Relaxed surfaces of ZrNb2N2 (P63/mmc)

Miller indices refer to the conventional cell with roughly a = 3.1 Å, c = 15.4 Å. A slab's termination, or an adsorbate's site, needn't be the most stable one. Unless it was free, the lattice is the bulk crystal's, which may come from another functional.

A (10-10) slab (16 N, 16 Nb and 8 Zr atoms), relaxed in r2SCAN:
40
Lattice="3.1184 0 0 0 15.4312 0 0 0 27.6027" pbc="T T F"
Zr 0 11.573 7.652
N 1.559 10.118 8.322
N 1.559 13.029 8.322
Nb 0 9.041 9.351
Nb 0 14.105 9.351
Zr 1.559 11.573 10.229
Nb 1.559 1.059 10.425
Nb 1.559 6.656 10.425
N 0 2.361 10.962
N 0 5.355 10.962
N 0 10.149 11.113
N 0 12.998 11.113
Zr 1.559 3.858 11.737
Nb 1.559 8.906 12.03
Nb 1.559 14.24 12.03
Nb 0 1.22 12.975
Nb 0 6.495 12.975
Zr 0 11.573 12.982
N 1.559 2.47 13.734
N 1.559 5.246 13.734
N 1.559 10.186 13.869
N 1.559 12.961 13.869
Zr 0 3.858 14.62
Nb 0 8.936 14.627
Nb 0 14.211 14.627
Nb 1.559 1.191 15.573
Nb 1.559 6.525 15.573
Zr 1.559 11.573 15.866
N 0 2.434 16.49
N 0 5.282 16.49
N 0 10.077 16.64
N 0 13.07 16.64
Nb 1.559 8.775 17.178
Nb 1.559 14.372 17.178
Zr 1.559 3.858 17.374
Nb 0 1.326 18.252
Nb 0 6.39 18.252
N 1.559 2.402 19.28
N 1.559 5.313 19.28
Zr 0 3.858 19.951

A (10-11) slab (16 N, 16 Nb and 8 Zr atoms), relaxed in r2SCAN:
40
Lattice="3.1184 0 0 1.5592 15.6657 0 0 0 26.0839" pbc="T T F"
Zr 3.118 10.985 7.586
N 1.559 9.456 8.017
N 1.559 12.272 8.5
Nb 1.559 0.305 8.778
Nb 3.118 8.246 8.882
N 3.119 1.456 9.444
Nb 1.559 5.743 9.535
Nb 3.118 13.339 9.563
N 3.118 4.381 9.878
Zr 1.559 10.615 10.143
Zr 1.559 2.798 10.429
N 3.118 9.06 10.795
N 3.118 11.884 11.227
Nb 1.56 15.575 11.175
Nb 1.559 7.69 11.498
Nb 3.118 5.147 12.033
N 1.559 1.019 12.176
Nb 1.559 12.958 12.286
N 1.559 3.776 12.57
Zr 3.118 10.151 12.853
Zr 3.119 2.256 13.231
N 1.559 8.631 13.514
Nb 3.119 15.115 13.798
N 1.559 11.387 13.908
Nb 3.119 7.26 14.051
Nb 1.559 4.717 14.585
N 3.119 0.523 14.857
Nb 3.118 12.497 14.909
N 3.118 3.347 15.289
Zr 1.559 9.608 15.655
Zr 1.559 1.792 15.941
N 3.118 8.026 16.206
Nb 1.559 6.664 16.549
Nb 1.559 14.733 16.52
N 3.118 10.95 16.64
Nb 3.118 4.16 17.202
Nb 1.559 12.102 17.306
N 1.559 0.135 17.584
N 1.559 2.951 18.067
Zr 3.119 1.421 18.498

A (20-21) slab (32 N, 32 Nb and 16 Zr atoms), relaxed in r2SCAN with the first 36 atoms held:
80
Lattice="3.1184 0 0 1.5592 30.9802 0 0 0 28.2273" pbc="T T F"
Nb 1.559 8.345 11.753
N 3.118 20.162 11.884
Nb 3.118 0.581 11.977
Nb 1.559 13.615 12.214
N 3.118 25.014 12.308
Nb 3.118 5.85 12.439
N 3.118 27.848 12.556
Zr 1.559 18.666 12.656
Zr 3.118 10.902 12.881
N 1.559 1.72 12.981
Nb 1.559 23.718 13.098
N 1.559 4.554 13.229
Nb 3.118 15.953 13.323
Nb 1.559 28.987 13.56
N 1.559 9.406 13.653
Nb 3.118 21.222 13.784
N 1.559 12.24 13.901
Zr 3.118 3.058 14.002
Zr 3.118 26.274 14.226
N 1.559 17.092 14.326
Nb 3.118 8.11 14.444
N 1.559 19.926 14.574
Nb 1.559 0.345 14.668
Nb 3.118 13.379 14.905
N 1.559 24.779 14.999
Nb 1.559 5.615 15.129
N 1.559 27.612 15.246
Zr 3.118 18.431 15.347
Zr 1.559 10.666 15.571
N 3.118 1.484 15.671
Nb 3.118 23.482 15.789
N 3.118 4.318 15.919
Nb 1.559 15.718 16.013
Nb 3.118 28.752 16.25
N 3.118 9.171 16.344
Nb 1.559 20.987 16.474
Zr 3.118 11.4 7.613
N 1.559 9.887 8.144
N 1.559 12.789 8.411
Zr 3.118 26.652 8.963
Nb 3.118 8.711 9.075
Nb 3.118 13.786 9.532
N 1.559 25.156 9.512
Nb 1.559 0.756 9.654
N 1.559 28.014 9.773
Nb 1.559 6.252 9.918
N 3.118 2.004 10.209
Zr 1.559 11.161 10.167
N 3.118 4.92 10.4
Nb 3.118 23.999 10.463
Nb 1.559 16.073 10.813
Nb 3.118 29.145 10.764
N 3.118 9.647 10.928
Zr 1.559 3.39 11.112
N 3.118 12.503 11.178
Nb 1.559 21.513 11.315
Zr 1.559 26.494 11.532
N 3.118 17.268 11.551
Zr 1.559 2.838 16.695
N 3.118 12.064 16.676
Nb 1.559 7.819 16.912
N 3.118 16.83 17.049
Zr 1.559 25.942 17.115
N 3.118 19.685 17.3
Nb 1.559 13.259 17.414
Nb 3.118 0.187 17.463
Nb 3.118 5.333 17.764
N 3.118 24.412 17.827
N 3.118 27.328 18.019
Zr 1.559 18.171 18.06
Nb 1.559 23.08 18.309
N 1.559 1.318 18.454
Nb 1.559 28.576 18.573
N 1.559 4.176 18.715
Nb 3.118 15.547 18.695
Nb 3.118 20.622 19.153
Zr 3.118 2.68 19.264
N 1.559 16.543 19.816
N 1.559 19.446 20.083
Zr 3.118 17.932 20.614

A (10-12) slab (20 N, 20 Nb and 10 Zr atoms), relaxed in r2SCAN with the first 20 atoms held:
50
Lattice="3.1184 0 0 0 16.3491 0 0 0 28.1245" pbc="T T F"
N 0 7.797 11.658
N 1.559 15.971 11.658
Nb 1.559 6.346 12.104
Nb 0 3.758 12.152
N 1.559 2.307 12.598
N 0 10.482 12.598
Zr 0 0.667 12.978
Nb 1.559 14.223 12.954
Zr 0 8.544 13.827
Nb 1.559 11.338 13.851
N 1.559 6.905 14.207
N 0 15.079 14.207
Nb 1.559 2.866 14.701
Nb 0 5.453 14.653
N 0 1.415 15.147
N 1.559 9.59 15.147
Nb 0 13.331 15.503
Zr 1.559 16.124 15.527
Zr 1.559 7.652 16.376
Nb 0 10.446 16.4
N 0 12.115 7.647
Nb 1.559 15.829 8.227
Nb 1.559 12.987 8.508
Zr 0 10.314 8.783
N 1.559 8.716 8.979
N 0 0.519 9.086
Nb 0 7.346 9.62
Nb 1.559 4.744 9.808
N 0 3.338 9.943
N 1.559 11.398 10.017
Zr 1.559 1.681 10.278
Nb 0 15.033 10.474
Zr 1.559 9.449 11.295
Nb 0 12.253 11.265
N 0 6.028 16.771
N 1.559 14.115 16.818
Nb 1.559 4.592 17.139
Nb 0 2.01 17.223
N 1.559 0.535 17.711
N 0 8.657 17.713
Zr 0 15.22 18.082
Nb 1.559 12.418 18.158
Nb 1.559 9.469 18.804
Zr 0 6.623 18.932
N 1.559 5.069 19.423
N 0 13.29 19.392
Nb 0 3.632 19.51
Nb 1.559 1.006 19.721
N 0 16 20.357
Zr 1.559 14.409 20.515
